Relaxed structures from a DFT study of these cases, among others:
- the reaction In(C2H5)2* + F* + C2H6(g) → In(C2H5)3* + HF(g) at a top In atom (originally bonded to 3 O and 3 F) on fluorinated bixbyite In2O3(111), with 3.4 F per nm²
- the reaction In(C2H5)3* → In vacancy + In(C2H5)3(g) at a top In atom (originally bonded to 3 O and 3 F) on fluorinated bixbyite In2O3(111), with 3.4 F per nm²
- the reaction In* + 3 F* → In vacancy + InF3(g) at a top In atom (originally bonded to 3 O and 3 F) on fluorinated bixbyite In2O3(111), with 3.4 F per nm²
- the reaction In* + 3 F* + 3 C2H6(g) → In vacancy + In(C2H5)3(g) + 3 HF(g) at a top In atom (originally bonded to 3 O and 3 F) on fluorinated bixbyite In2O3(111), with 3.4 F per nm²
- gaseous In(C2H5)3
- the reaction In(C2H5)2* + F* + Zn(C2H5)2(g) → In(C2H5)3* + ZnF(C2H5)(g) at a top In atom (originally bonded to 3 O and 3 F) on fluorinated bixbyite In2O3(111), with 3.4 F per nm²
- the reaction In* + 3 F* + 3 Zn(C2H5)2(g) → In vacancy + In(C2H5)3(g) + 3 ZnF(C2H5)(g) at a top In atom (originally bonded to 3 O and 3 F) on fluorinated bixbyite In2O3(111), with 3.4 F per nm²
- a top In atom (originally bonded to 3 O and 3 F) carrying 2 C2H5 (the surface has 2 F fewer) on fluorinated bixbyite In2O3(111), with 3.4 F per nm²

They can include metastable forms and reference structures, such as a clean host or a free molecule. Learned potentials proposed many of the starting structures, and made any amorphous part.

A slab (C6F9H15In48O66), relaxed in r2SCAN+rVV10 with the first 43 atoms held:
144
Lattice="14.3236 0 0 -7.1618 12.4046 0 0 0 27.5" pbc="T T F"
F 4.151 0.143 6.001
F 12.12 3.526 6
F 5.206 8.733 6
F -0.077 6.39 6.285
F 1.662 9.144 6.285
F -1.592 9.274 6.285
O 3.451 6.006 6.653
O -3.689 6.41 6.653
O 0.23 12.391 6.653
O 8.844 3.03 6.839
O 5.36 3.228 6.839
O 7.274 6.145 6.839
O 10.521 0.148 6.889
O 2.026 3.216 6.889
O 8.93 9.039 6.889
In -1.907 5.341 7.19
In 3.485 8.084 7.189
In -1.586 11.382 7.19
In 3.672 1.929 7.34
In 7.034 1.99 7.258
In 10.812 2.217 7.339
In 9.079 5.097 7.258
In 5.366 5.315 7.258
In 6.993 8.256 7.339
In -0.003 8.269 7.433
In 1.715 5.209 7.535
In -3.512 8.311 7.535
In 1.789 11.287 7.535
In 0.351 2.24 7.654
In -5.401 10.977 7.653
In 5.042 11.591 7.654
O 1.878 0.639 7.798
O 12.827 1.309 7.797
O 6.772 10.455 7.797
O -0.246 4.362 8.107
O 3.502 10.012 8.106
O -3.265 10.432 8.107
O 5.278 0.785 8.201
O 11.001 4.179 8.202
O 5.2 7.438 8.201
O -1.668 7.31 8.318
O 1.661 7.307 8.317
O -0.001 10.191 8.318
O 7.295 2.245 9.364
O 5.448 4.958 9.366
O 8.727 5.206 9.363
O 10.532 1.831 9.563
O 3.477 2.364 9.567
O 7.467 8.207 9.567
O 1.956 4.891 9.718
O -3.909 8.263 9.717
O 1.944 11.651 9.718
O 0.307 2.043 9.806
O -5.551 11.112 9.804
O 5.232 11.652 9.807
In 2.045 0.836 10.175
In 5.373 1.323 10.205
In 12.571 1.355 10.175
In 10.484 3.993 10.2
In 5.623 7.077 10.197
In 6.862 10.213 10.165
In -0.007 4.15 10.281
In -3.568 10.333 10.28
In 3.564 10.329 10.28
In 7.158 4.136 10.392
In 8.753 1.187 10.544
In 1.79 6.924 10.45
In -2.061 7.394 10.45
In 0.267 10.491 10.458
In 3.801 4.22 10.56
In 8.916 6.997 10.557
O -0.281 6.304 10.784
O 1.854 9.008 10.789
O -1.569 9.495 10.778
O -1.917 3.448 10.913
O 5.122 9.016 10.895
O -3.222 12.334 10.909
O 6.856 0.07 11.103
O 10.83 5.908 11.094
O 3.793 6.421 11.1
O 5.529 3.095 11.433
O 8.873 3.259 11.427
O 7.075 6.064 11.432
O 1.732 0.929 12.232
O 12.645 1.031 12.237
O 7.093 10.437 12.225
O 0.347 4.005 12.405
O -3.873 10.1 12.406
O 3.542 10.702 12.424
O 9.048 0.721 12.66
O 3.242 4.214 12.716
O 9.195 7.481 12.713
In -0.318 6.027 12.938
O 1.543 6.964 12.912
O -1.899 7.583 12.903
In 2.093 9.11 12.946
In -1.787 9.663 12.933
O 0.353 10.249 12.87
In -1.573 2.968 13.121
In 5.375 9.524 13.072
In -3.805 12.278 13.119
In 7.094 0.072 13.235
In 11.043 0.242 13.25
In 10.715 6.081 13.213
In 3.697 6.23 13.219
In 1.82 2.703 13.269
In 8.59 9.468 13.26
In 8.957 2.878 13.516
In 5.17 3.194 13.528
In 7.352 6.31 13.524
O -1.884 11.583 13.747
O -1.932 4.974 13.75
O 3.815 8.242 13.756
O 6.991 2.13 13.902
O 8.985 4.983 13.905
O 5.514 5.279 13.903
O 3.653 1.831 14.011
O 10.899 2.249 14.011
O 6.911 8.306 13.968
F 0.086 2.468 14.474
F -5.098 11.095 14.47
F 4.993 11.241 14.521
H 2.232 11.395 14.658
H 0.816 11.775 15.636
C 1.925 11.753 15.651
H 9.418 0.39 15.751
H 0.295 0.244 16.168
H 5.551 8.551 16.156
H 7.743 9.906 16.289
H 12.284 1.263 16.409
H 2.22 9.811 16.557
C 2.504 10.853 16.734
In 4.723 11.016 16.859
C 5.832 9.144 17.032
C -0.082 0.638 17.114
H 7.861 8.323 17.062
C 7.351 9.294 17.107
C 12.713 0.606 17.175
H 0.308 1.658 17.207
H 2.09 11.13 17.708
H 0.364 0.042 17.913
H 5.454 8.602 17.905
H 7.666 9.78 18.033
H 12.352 0.988 18.135

A slab (C6F9H15In48O66), relaxed in r2SCAN+rVV10 with the first 43 atoms held:
144
Lattice="14.3236 0 0 -7.1618 12.4046 0 0 0 27.5" pbc="T T F"
F 4.151 0.143 6.001
F 12.12 3.526 6
F 5.206 8.733 6
F -0.077 6.39 6.285
F 1.662 9.144 6.285
F -1.592 9.274 6.285
O 3.451 6.006 6.653
O -3.689 6.41 6.653
O 0.23 12.391 6.653
O 8.844 3.03 6.839
O 5.36 3.228 6.839
O 7.274 6.145 6.839
O 10.521 0.148 6.889
O 2.026 3.216 6.889
O 8.93 9.039 6.889
In -1.907 5.341 7.19
In 3.485 8.084 7.189
In -1.586 11.382 7.19
In 3.672 1.929 7.34
In 7.034 1.99 7.258
In 10.812 2.217 7.339
In 9.079 5.097 7.258
In 5.366 5.315 7.258
In 6.993 8.256 7.339
In -0.003 8.269 7.433
In 1.715 5.209 7.535
In -3.512 8.311 7.535
In 1.789 11.287 7.535
In 0.351 2.24 7.654
In -5.401 10.977 7.653
In 5.042 11.591 7.654
O 1.878 0.639 7.798
O 12.827 1.309 7.797
O 6.772 10.455 7.797
O -0.246 4.362 8.107
O 3.502 10.012 8.106
O -3.265 10.432 8.107
O 5.278 0.785 8.201
O 11.001 4.179 8.202
O 5.2 7.438 8.201
O -1.668 7.31 8.318
O 1.661 7.307 8.317
O -0.001 10.191 8.318
O 7.284 2.255 9.356
O 5.436 4.945 9.362
O 8.719 5.201 9.359
O 7.477 8.184 9.545
O 10.53 1.832 9.557
O 3.463 2.365 9.564
O 1.939 4.915 9.731
O -3.905 8.263 9.716
O 1.958 11.648 9.721
O 0.288 2.036 9.818
O -5.544 11.105 9.805
O 5.261 11.643 9.804
In 6.882 10.192 10.124
In 2.033 0.836 10.17
In 5.361 1.323 10.203
In 12.551 1.335 10.228
In 10.484 3.99 10.201
In 5.621 7.031 10.174
In -0.013 4.152 10.295
In -3.551 10.332 10.273
In 3.585 10.335 10.277
In 7.149 4.131 10.391
In 8.74 1.194 10.51
In 1.788 6.976 10.49
In 8.921 6.987 10.54
In -2.058 7.387 10.452
In 0.283 10.476 10.47
In 3.775 4.222 10.561
O -0.274 6.314 10.807
O 5.146 8.977 10.822
O -1.566 9.482 10.773
O -1.925 3.433 10.93
O 1.913 9.055 10.881
O -3.237 12.338 10.908
O 6.836 0.061 11.07
O 10.833 5.905 11.097
O 3.786 6.419 11.105
O 5.509 3.097 11.429
O 8.862 3.28 11.423
O 7.066 6.06 11.431
O 1.704 0.908 12.228
O 7.134 10.315 12.21
O 12.487 1.005 12.299
O 0.316 3.994 12.426
O -3.848 10.095 12.402
O 3.793 10.712 12.416
O 8.989 0.755 12.592
O 3.203 4.202 12.711
O 9.161 7.458 12.68
O 0.326 10.274 12.818
O -1.913 7.579 12.922
In 5.421 9.365 12.934
In -1.773 9.657 12.935
In -0.308 6.03 12.966
O 1.533 7.018 12.969
In -1.647 2.943 13.147
In 2.171 9.352 13.117
In -3.803 12.286 13.106
In 7.084 0.06 13.212
In 10.716 6.095 13.223
In 3.613 6.232 13.218
In 1.778 2.686 13.263
In 8.665 9.435 13.262
In 10.855 0.208 13.371
In 8.91 2.883 13.512
In 5.132 3.193 13.52
In 7.344 6.238 13.518
O 3.849 8.243 13.746
O -1.894 11.584 13.75
O -1.944 4.966 13.756
O 6.952 2.125 13.893
O 8.989 4.98 13.914
O 5.471 5.284 13.865
O 3.616 1.829 14.014
O 10.814 2.247 14.082
O 6.95 8.262 14.055
H 6.172 11.651 14.198
F -5.14 11.124 14.433
F 0.038 2.398 14.469
F 2.415 11.201 14.527
H -4.179 8.669 15.05
C 5.856 11.777 15.244
H 12.258 0.185 15.289
H 4.453 10.13 15.489
H 6.731 12.227 15.719
H 9.582 7.155 15.789
C 5.372 10.513 15.947
C -4.419 8.181 16.01
H 7.427 5.612 16.115
H 5.064 6.643 16.195
In 6.725 8.791 16.259
H -3.453 8.108 16.524
C 8.869 8.974 16.811
H -5.162 10.024 16.843
C 5.836 6.901 16.928
C 6.863 5.777 17.045
H 5.062 10.772 16.965
H 6.415 4.808 17.293
H 7.614 5.994 17.809
H 8.887 8.611 17.844
H 5.325 7.042 17.884

A slab (C6F9H15In48O66), relaxed in r2SCAN+rVV10 with the first 43 atoms held:
144
Lattice="14.3236 0 0 -7.1618 12.4046 0 0 0 27.5" pbc="T T F"
F 4.151 0.143 6.001
F 12.12 3.526 6
F 5.206 8.733 6
F -0.077 6.39 6.285
F 1.662 9.144 6.285
F -1.592 9.274 6.285
O 3.451 6.006 6.653
O -3.689 6.41 6.653
O 0.23 12.391 6.653
O 8.844 3.03 6.839
O 5.36 3.228 6.839
O 7.274 6.145 6.839
O 10.521 0.148 6.889
O 2.026 3.216 6.889
O 8.93 9.039 6.889
In -1.907 5.341 7.19
In 3.485 8.084 7.189
In -1.586 11.382 7.19
In 3.672 1.929 7.34
In 7.034 1.99 7.258
In 10.812 2.217 7.339
In 9.079 5.097 7.258
In 5.366 5.315 7.258
In 6.993 8.256 7.339
In -0.003 8.269 7.433
In 1.715 5.209 7.535
In -3.512 8.311 7.535
In 1.789 11.287 7.535
In 0.351 2.24 7.654
In -5.401 10.977 7.653
In 5.042 11.591 7.654
O 1.878 0.639 7.798
O 12.827 1.309 7.797
O 6.772 10.455 7.797
O -0.246 4.362 8.107
O 3.502 10.012 8.106
O -3.265 10.432 8.107
O 5.278 0.785 8.201
O 11.001 4.179 8.202
O 5.2 7.438 8.201
O -1.668 7.31 8.318
O 1.661 7.307 8.317
O -0.001 10.191 8.318
O 7.288 2.255 9.359
O 5.441 4.949 9.365
O 8.721 5.2 9.361
O 7.477 8.18 9.543
O 10.531 1.832 9.561
O 3.469 2.367 9.567
O 1.941 4.913 9.733
O -3.911 8.26 9.716
O 1.951 11.651 9.716
O 0.288 2.035 9.819
O -5.542 11.108 9.801
O 5.258 11.646 9.802
In 6.88 10.192 10.111
In 2.037 0.838 10.17
In 5.368 1.324 10.206
In 12.551 1.332 10.234
In 10.485 3.987 10.201
In 5.62 7.04 10.179
In -0.012 4.15 10.296
In -3.556 10.332 10.271
In 3.575 10.335 10.272
In 7.153 4.131 10.394
In -2.06 7.385 10.449
In 8.744 1.191 10.521
In 1.789 6.972 10.487
In 8.919 6.986 10.544
In 0.275 10.477 10.467
In 3.781 4.225 10.564
O -0.277 6.311 10.807
O 5.145 8.989 10.82
O -1.578 9.478 10.762
O -1.924 3.431 10.936
O 1.904 9.047 10.865
O -3.231 12.336 10.908
O 6.844 0.069 11.081
O 10.826 5.905 11.099
O 3.789 6.418 11.106
O 5.514 3.102 11.435
O 8.868 3.281 11.433
O 7.068 6.065 11.438
O 1.719 0.92 12.229
O 7.15 10.312 12.183
O 12.498 1 12.309
O 0.325 3.996 12.427
O -3.851 10.097 12.404
O 3.746 10.721 12.394
O 9.008 0.756 12.607
O 3.221 4.215 12.722
O 9.161 7.459 12.707
O 0.303 10.257 12.778
O -1.919 7.573 12.927
In 5.411 9.428 12.934
In -1.782 9.655 12.926
In -0.307 6.03 12.965
O 1.533 7.021 12.972
In 2.149 9.337 13.104
In -3.79 12.294 13.105
In 7.107 0.041 13.225
In -1.636 2.935 13.152
In 10.717 6.08 13.22
In 3.628 6.245 13.221
In 1.793 2.697 13.265
In 8.657 9.444 13.259
In 10.875 0.19 13.401
In 8.925 2.872 13.521
In 5.149 3.197 13.528
In 7.351 6.253 13.522
O 3.854 8.257 13.72
O -1.94 4.957 13.756
O -1.888 11.582 13.754
O 6.964 2.118 13.899
O 8.989 4.977 13.931
O 5.486 5.293 13.907
O 3.628 1.836 14.018
O 10.831 2.229 14.111
O 6.933 8.272 14.078
H 5.94 11.548 14.131
F -5.144 11.139 14.427
F 0.054 2.41 14.476
F 2.275 11.141 14.503
H 4.441 11.07 15.099
C 5.534 11.205 15.097
H -4.62 8.651 15.333
H 12.742 0.805 16.023
In 6.35 9.226 16.042
H 3.083 9.232 16.144
H 4.61 7.187 16.202
C 5.983 12.205 16.181
H 7.069 12.295 16.185
H 9.019 7.379 16.342
C 9.388 8.41 16.362
H -5.589 10.424 16.791
C 4.739 8.027 16.893
H -4.007 8.408 16.944
C 8.365 9.406 16.906
C 3.428 8.787 17.08
H 5.666 11.883 17.178
H 2.626 8.14 17.453
H 5.081 7.606 17.842
H 3.532 9.606 17.796
H 8.234 9.227 17.977

A slab (C6F9H15In48O66), relaxed in r2SCAN+rVV10 with the first 43 atoms held:
144
Lattice="14.3236 0 0 -7.1618 12.4046 0 0 0 27.5" pbc="T T F"
F 4.151 0.143 6.001
F 12.12 3.526 6
F 5.206 8.733 6
F -0.077 6.39 6.285
F 1.662 9.144 6.285
F -1.592 9.274 6.285
O 3.451 6.006 6.653
O -3.689 6.41 6.653
O 0.23 12.391 6.653
O 8.844 3.03 6.839
O 5.36 3.228 6.839
O 7.274 6.145 6.839
O 10.521 0.148 6.889
O 2.026 3.216 6.889
O 8.93 9.039 6.889
In -1.907 5.341 7.19
In 3.485 8.084 7.189
In -1.586 11.382 7.19
In 3.672 1.929 7.34
In 7.034 1.99 7.258
In 10.812 2.217 7.339
In 9.079 5.097 7.258
In 5.366 5.315 7.258
In 6.993 8.256 7.339
In -0.003 8.269 7.433
In 1.715 5.209 7.535
In -3.512 8.311 7.535
In 1.789 11.287 7.535
In 0.351 2.24 7.654
In -5.401 10.977 7.653
In 5.042 11.591 7.654
O 1.878 0.639 7.798
O 12.827 1.309 7.797
O 6.772 10.455 7.797
O -0.246 4.362 8.107
O 3.502 10.012 8.106
O -3.265 10.432 8.107
O 5.278 0.785 8.201
O 11.001 4.179 8.202
O 5.2 7.438 8.201
O -1.668 7.31 8.318
O 1.661 7.307 8.317
O -0.001 10.191 8.318
O 7.295 2.246 9.363
O 5.452 4.959 9.363
O 8.726 5.212 9.361
O 10.534 1.834 9.562
O 3.479 2.359 9.566
O 7.467 8.21 9.566
O 1.953 4.886 9.718
O -3.91 8.264 9.716
O 1.944 11.65 9.715
O 0.307 2.04 9.809
O -5.552 11.112 9.807
O 5.231 11.653 9.808
In 2.048 0.835 10.177
In 5.383 1.314 10.211
In 12.57 1.354 10.178
In 10.486 3.997 10.199
In 5.622 7.078 10.195
In 6.86 10.216 10.165
In -0.007 4.146 10.284
In -3.567 10.332 10.279
In 3.563 10.327 10.279
In 7.159 4.14 10.391
In 1.789 6.92 10.448
In -2.06 7.395 10.448
In 8.751 1.189 10.535
In 0.268 10.495 10.466
In 3.803 4.214 10.551
In 8.915 7.001 10.556
O -0.283 6.3 10.786
O 1.863 9.003 10.781
O -1.572 9.493 10.773
O -1.917 3.447 10.916
O 5.127 9.018 10.893
O -3.219 12.332 10.908
O 6.862 0.072 11.128
O 10.829 5.913 11.095
O 3.794 6.413 11.088
O 5.529 3.097 11.427
O 8.873 3.276 11.422
O 7.073 6.073 11.436
O 1.743 0.923 12.237
O 12.646 1.028 12.244
O 7.086 10.443 12.234
O 0.345 3.997 12.413
O -3.869 10.105 12.408
O 3.545 10.697 12.428
O 9.065 0.742 12.624
O 3.245 4.203 12.709
O 9.187 7.494 12.711
O 0.355 10.223 12.839
In -0.318 6.027 12.939
O 1.55 6.95 12.902
O -1.901 7.584 12.907
In 2.098 9.093 12.94
In -1.781 9.667 12.929
In -1.572 2.968 13.125
In 5.376 9.525 13.07
In -3.785 12.28 13.121
In 11.026 0.249 13.236
In 10.716 6.092 13.212
In 3.699 6.215 13.204
In 7.136 0.068 13.283
In 1.823 2.696 13.271
In 8.593 9.483 13.265
In 8.962 2.899 13.506
In 5.179 3.194 13.52
In 7.35 6.33 13.527
O 3.837 8.224 13.713
O -1.933 4.977 13.753
O -1.867 11.583 13.753
O 7.001 2.151 13.896
O 8.986 5.002 13.911
O 5.517 5.282 13.903
O 3.661 1.832 14.019
O 10.898 2.259 14.015
O 6.919 8.33 14.016
F 0.091 2.451 14.485
F -5.085 11.097 14.48
F 4.87 11.252 14.593
H 1.374 11.256 14.779
H 8.927 0.569 15.195
H 1.682 8.966 15.527
C 1.617 11.962 15.585
H 13.734 0.139 16.213
H 4.232 8.708 16.198
H 2.134 7.449 16.301
H -0.419 12.3 16.391
C 2.092 8.533 16.455
In 3.587 11.283 16.535
H 11.597 1.414 16.731
C 0.568 11.945 16.705
C 3.446 9.126 16.831
H 0.433 10.937 17.103
C 13.407 0.325 17.238
H 1.335 8.722 17.221
C 11.896 0.544 17.323
H 8.043 0.176 17.537
H -0.368 1.204 17.59
H 6.568 11.88 17.843
H 3.697 8.869 17.863
H 11.582 0.736 18.352

A slab (C6F9H15In48O66), relaxed in r2SCAN+rVV10 with the first 43 atoms held:
144
Lattice="14.3236 0 0 -7.1618 12.4046 0 0 0 27.5" pbc="T T F"
F 4.151 0.143 6.001
F 12.12 3.526 6
F 5.206 8.733 6
F -0.077 6.39 6.285
F 1.662 9.144 6.285
F -1.592 9.274 6.285
O 3.451 6.006 6.653
O -3.689 6.41 6.653
O 0.23 12.391 6.653
O 8.844 3.03 6.839
O 5.36 3.228 6.839
O 7.274 6.145 6.839
O 10.521 0.148 6.889
O 2.026 3.216 6.889
O 8.93 9.039 6.889
In -1.907 5.341 7.19
In 3.485 8.084 7.189
In -1.586 11.382 7.19
In 3.672 1.929 7.34
In 7.034 1.99 7.258
In 10.812 2.217 7.339
In 9.079 5.097 7.258
In 5.366 5.315 7.258
In 6.993 8.256 7.339
In -0.003 8.269 7.433
In 1.715 5.209 7.535
In -3.512 8.311 7.535
In 1.789 11.287 7.535
In 0.351 2.24 7.654
In -5.401 10.977 7.653
In 5.042 11.591 7.654
O 1.878 0.639 7.798
O 12.827 1.309 7.797
O 6.772 10.455 7.797
O -0.246 4.362 8.107
O 3.502 10.012 8.106
O -3.265 10.432 8.107
O 5.278 0.785 8.201
O 11.001 4.179 8.202
O 5.2 7.438 8.201
O -1.668 7.31 8.318
O 1.661 7.307 8.317
O -0.001 10.191 8.318
O 7.301 2.24 9.369
O 5.454 4.961 9.363
O 8.727 5.2 9.367
O 10.529 1.832 9.562
O 3.476 2.362 9.563
O 7.469 8.205 9.567
O 1.956 4.892 9.714
O -3.908 8.263 9.718
O 1.946 11.653 9.719
O 0.306 2.04 9.806
O -5.55 11.111 9.805
O 5.232 11.651 9.807
In 2.047 0.834 10.173
In 5.379 1.321 10.206
In 12.567 1.353 10.159
In 10.48 3.994 10.201
In 5.623 7.081 10.199
In 6.861 10.209 10.172
In -0.003 4.151 10.273
In -3.568 10.331 10.282
In 3.564 10.32 10.279
In 7.16 4.132 10.398
In 1.786 6.924 10.45
In 3.802 4.222 10.548
In -2.064 7.392 10.453
In 0.267 10.493 10.454
In 8.763 1.183 10.56
In 8.915 6.996 10.561
O -0.284 6.302 10.781
O 1.838 9.007 10.786
O -1.564 9.495 10.788
O -1.914 3.448 10.896
O 5.125 9.017 10.906
O -3.215 12.334 10.911
O 6.873 0.072 11.113
O 10.824 5.908 11.098
O 3.789 6.421 11.092
O 5.519 3.101 11.419
O 8.882 3.244 11.442
O 7.074 6.064 11.435
O 1.727 0.924 12.229
O 12.602 1.048 12.227
O 7.096 10.429 12.23
O 0.356 4.001 12.395
O -3.874 10.094 12.405
O 3.508 10.695 12.404
O 9.07 0.731 12.712
O 3.238 4.216 12.707
O 9.188 7.477 12.72
In -0.318 6.03 12.935
O 1.541 6.963 12.905
O -1.902 7.579 12.913
In 2.092 9.11 12.943
In -1.789 9.661 12.944
O 0.356 10.257 12.91
In -1.545 2.97 13.079
In 5.375 9.542 13.111
In -3.811 12.274 13.121
In 7.087 0.066 13.245
In 10.706 6.078 13.223
In 3.696 6.233 13.212
In 11.06 0.199 13.275
In 1.823 2.699 13.265
In 8.589 9.467 13.27
In 8.928 2.865 13.54
In 5.148 3.201 13.512
In 7.344 6.317 13.53
O -1.935 4.956 13.703
O 3.813 8.239 13.75
O 6.95 2.127 13.84
O -1.893 11.581 13.753
O 8.969 4.968 13.893
O 5.507 5.281 13.9
O 3.643 1.829 14.012
O 6.918 8.312 14.007
O 10.925 2.259 14.082
F 0.083 2.472 14.472
F -5.084 11.087 14.477
F 4.984 11.235 14.467
H 1.855 12.323 15.115
H 10.764 5.014 15.858
H 13.078 0.717 15.973
H 8.086 2.273 16.007
H 0.33 12.316 16.031
C 8.564 0.166 16.09
H -1.053 4.615 16.226
In 10.915 2.369 16.391
C 8.81 1.617 16.505
C 11.16 4.523 16.756
H 1.852 11.865 16.791
C 12.535 0.976 16.884
C -1.72 4.939 17.03
H 4.297 11.489 16.971
H -1.604 6.024 17.138
H 13.238 1.547 17.498
H 8.563 1.728 17.567
H 10.506 4.821 17.581
C 4.917 12.118 17.613
H 5.767 11.503 17.927
H -1.347 4.488 17.953
H 4.336 12.344 18.512

A slab (C6F9H15In48O66), relaxed in r2SCAN+rVV10 with the first 43 atoms held:
144
Lattice="14.3236 0 0 -7.1618 12.4046 0 0 0 27.5" pbc="T T F"
F 4.151 0.143 6.001
F 12.12 3.526 6
F 5.206 8.733 6
F -0.077 6.39 6.285
F 1.662 9.144 6.285
F -1.592 9.274 6.285
O 3.451 6.006 6.653
O -3.689 6.41 6.653
O 0.23 12.391 6.653
O 8.844 3.03 6.839
O 5.36 3.228 6.839
O 7.274 6.145 6.839
O 10.521 0.148 6.889
O 2.026 3.216 6.889
O 8.93 9.039 6.889
In -1.907 5.341 7.19
In 3.485 8.084 7.189
In -1.586 11.382 7.19
In 3.672 1.929 7.34
In 7.034 1.99 7.258
In 10.812 2.217 7.339
In 9.079 5.097 7.258
In 5.366 5.315 7.258
In 6.993 8.256 7.339
In -0.003 8.269 7.433
In 1.715 5.209 7.535
In -3.512 8.311 7.535
In 1.789 11.287 7.535
In 0.351 2.24 7.654
In -5.401 10.977 7.653
In 5.042 11.591 7.654
O 1.878 0.639 7.798
O 12.827 1.309 7.797
O 6.772 10.455 7.797
O -0.246 4.362 8.107
O 3.502 10.012 8.106
O -3.265 10.432 8.107
O 5.278 0.785 8.201
O 11.001 4.179 8.202
O 5.2 7.438 8.201
O -1.668 7.31 8.318
O 1.661 7.307 8.317
O -0.001 10.191 8.318
O 7.31 2.234 9.36
O 5.446 4.955 9.371
O 8.726 5.214 9.36
O 10.522 1.837 9.535
O 3.492 2.361 9.553
O 7.468 8.216 9.56
O 1.953 4.878 9.722
O -3.906 8.282 9.725
O 1.943 11.644 9.715
O 0.301 2.036 9.813
O -5.546 11.159 9.837
O 5.224 11.641 9.795
In 12.551 1.354 10.14
In 2.041 0.905 10.243
In 5.385 1.329 10.192
In 10.482 4.006 10.194
In 5.609 7.077 10.204
In 6.857 10.218 10.16
In 0.004 4.14 10.308
In -3.569 10.343 10.283
In 3.566 10.317 10.285
In 7.165 4.139 10.385
In -2.059 7.395 10.45
In 0.273 10.474 10.443
In 8.773 1.182 10.532
In 1.783 6.909 10.453
In 3.798 4.199 10.575
In 8.91 7.009 10.55
O -0.288 6.307 10.79
O 1.837 8.996 10.785
O -1.572 9.504 10.802
O -1.926 3.455 10.884
O 5.129 9.015 10.908
O -3.223 12.347 10.928
O 6.839 0.043 11.093
O 10.819 5.926 11.091
O 3.781 6.413 11.105
O 5.572 3.071 11.418
O 8.885 3.255 11.417
O 7.076 6.076 11.433
O 12.575 1.023 12.171
O 7.092 10.448 12.214
O 1.96 1.272 12.33
O 0.304 4.017 12.438
O 3.509 10.668 12.418
O -3.824 10.147 12.45
O 9.081 0.682 12.632
O 3.349 4.135 12.702
O 9.196 7.526 12.697
O 1.539 6.939 12.915
O -1.898 7.584 12.927
In 2.106 9.073 12.938
O 0.358 10.242 12.908
In -0.335 6.007 12.953
In -1.759 9.65 12.961
In -1.647 2.962 13.079
In 5.371 9.545 13.115
In -3.791 12.329 13.06
In 7.147 0.067 13.184
In 10.701 6.109 13.213
In 3.692 6.179 13.228
In 8.591 9.503 13.248
In 11.066 0.201 13.269
In 8.981 2.899 13.505
In 5.228 3.218 13.501
In 7.351 6.352 13.526
In 1.721 2.883 13.634
O -1.982 4.976 13.748
O 3.83 8.198 13.744
O 7.044 2.13 13.853
O 8.975 5.012 13.894
O 5.549 5.29 13.929
O -1.826 11.575 13.89
O 10.867 2.22 14.025
O 6.94 8.349 14.021
O 4.109 1.592 14.282
F -5.191 11.249 14.348
F -0.261 2.219 14.434
F 4.976 11.231 14.48
H 8.437 0.241 15.236
H -3.477 9.792 15.481
C 2.049 3.838 15.567
H 3.058 4.27 15.58
H 1.343 4.677 15.618
In 4.955 0.349 15.822
H 0.639 11.255 16.135
C 0.902 12.314 16.217
H 7.152 1.842 16.583
C -3.376 10.004 16.552
H -4.663 11.75 16.575
C 6.911 0.786 16.706
H 2.552 2.075 16.735
H 0.843 2.477 16.747
C 1.844 2.909 16.759
C -3.646 11.479 16.85
H -2.37 9.694 16.853
H 1.778 12.377 16.871
H -4.081 9.347 17.073
H 1.98 3.428 17.713
H 6.754 0.608 17.774
H -3.52 11.677 17.917
